Relaxed structures: Ge/Si0.1875Ge0.8125 on Si0.75Ge0.25(110)

Each layer is strained to the substrate's lattice, and an alloy is one quasirandom cell.

A superlattice of the two layers (Ge116Si12), relaxed in r2SCAN:
128
Lattice="7.7584 0 0 0 10.972 0 0 0 32.2464" pbc="T T T"
Ge 3.884 0.019 1.029
Ge 7.752 0.032 0.983
Ge 1.941 4.096 1.011
Ge 5.819 4.071 0.984
Ge 3.886 5.507 0.975
Ge 7.753 5.492 1.021
Ge 1.938 9.591 1.015
Ge 5.819 9.577 1.019
Ge 7.757 1.352 3.029
Ge 1.941 2.762 3.041
Ge 5.818 2.763 3.035
Ge 3.881 6.833 3.021
Ge 7.757 6.835 3.044
Ge 1.938 8.246 3.037
Ge 5.82 8.245 3.046
Ge 3.88 1.353 3.053
Ge 0.001 0.017 5.061
Ge 3.879 0.015 5.076
Ge 1.939 4.095 5.07
Ge 5.819 4.098 5.064
Ge 0.001 5.504 5.074
Ge 3.878 5.505 5.06
Ge 1.94 9.577 5.069
Ge 5.819 9.58 5.073
Ge 0 1.353 7.092
Ge 3.879 1.353 7.1
Ge 1.94 2.761 7.099
Ge 5.818 2.762 7.093
Ge 0 6.837 7.103
Ge 3.879 6.837 7.095
Ge 1.939 8.245 7.098
Ge 5.819 8.245 7.101
Ge 0 0.018 9.122
Ge 3.879 0.017 9.126
Ge 1.94 4.094 9.13
Ge 5.819 4.094 9.124
Ge 0 5.503 9.133
Ge 3.879 5.503 9.129
Ge 1.94 9.582 9.125
Ge 5.819 9.582 9.127
Ge 0 1.348 11.155
Ge 3.88 1.348 11.155
Ge 1.94 2.757 11.159
Ge 5.819 2.758 11.152
Ge 0 6.841 11.161
Ge 3.879 6.841 11.161
Ge 1.939 8.249 11.154
Ge 5.819 8.249 11.156
Ge 3.88 0.016 13.185
Ge 7.758 0.016 13.188
Ge 1.94 4.099 13.183
Ge 5.819 4.097 13.177
Ge 3.88 5.506 13.193
Ge 7.758 5.505 13.189
Ge 1.94 9.577 13.186
Ge 5.819 9.573 13.192
Ge 0.001 1.368 15.208
Ge 3.878 1.367 15.2
Ge 1.94 2.778 15.218
Ge 5.818 2.776 15.211
Ge 0.002 6.815 15.238
Ge 3.877 6.815 15.246
Ge 1.939 8.232 15.208
Ge 5.819 8.23 15.218
Ge 0.006 0.028 17.229
Ge 3.874 0.025 17.215
Ge 5.819 4.149 17.224
Si 0.006 5.494 17.223
Si 3.873 5.495 17.238
Ge 1.939 9.585 17.217
Ge 5.819 9.599 17.22
Ge 1.94 4.123 17.253
Ge 0.026 1.388 19.243
Ge 3.853 1.389 19.219
Si 1.941 2.771 19.226
Ge 5.817 2.774 19.232
Ge 3.882 6.821 19.224
Ge 7.755 6.821 19.201
Ge 1.938 8.236 19.23
Ge 5.821 8.239 19.222
Ge 3.879 0.027 21.231
Ge 1.941 4.081 21.215
Ge 0 5.489 21.232
Ge 1.938 9.586 21.249
Ge 5.819 9.583 21.239
Ge 7.757 0.042 21.277
Ge 5.819 4.079 21.277
Ge 3.88 5.503 21.277
Ge 3.905 1.39 23.24
Si 7.734 1.39 23.248
Ge 1.913 2.749 23.246
Ge 1.967 8.21 23.247
Ge 5.792 8.207 23.246
Si 5.844 2.746 23.252
Ge 0.005 6.819 23.263
Si 3.875 6.82 23.27
Ge 3.879 0.028 25.241
Ge 7.758 0.044 25.213
Ge 5.819 4.127 25.207
Si 0 5.485 25.234
Si 3.88 5.5 25.21
Ge 1.938 9.596 25.231
Ge 5.819 9.596 25.236
Ge 1.941 4.127 25.258
Ge 0.026 1.392 27.241
Ge 3.853 1.394 27.24
Si 1.942 2.776 27.232
Ge 5.816 2.78 27.239
Ge 3.884 6.816 27.21
Ge 7.753 6.815 27.208
Ge 1.936 8.234 27.236
Ge 5.822 8.236 27.234
Ge 3.878 0.026 29.245
Ge 1.941 4.077 29.227
Ge 0.001 5.487 29.241
Ge 5.819 9.589 29.244
Ge 0 0.041 29.273
Ge 5.818 4.079 29.289
Ge 3.878 5.504 29.269
Ge 1.938 9.586 29.255
Si 3.877 6.84 31.244
Ge 3.906 1.373 31.263
Si 7.733 1.372 31.256
Ge 1.912 2.73 31.25
Si 5.845 2.729 31.258
Ge 0.003 6.84 31.251
Ge 1.968 8.222 31.26
Ge 5.791 8.22 31.251
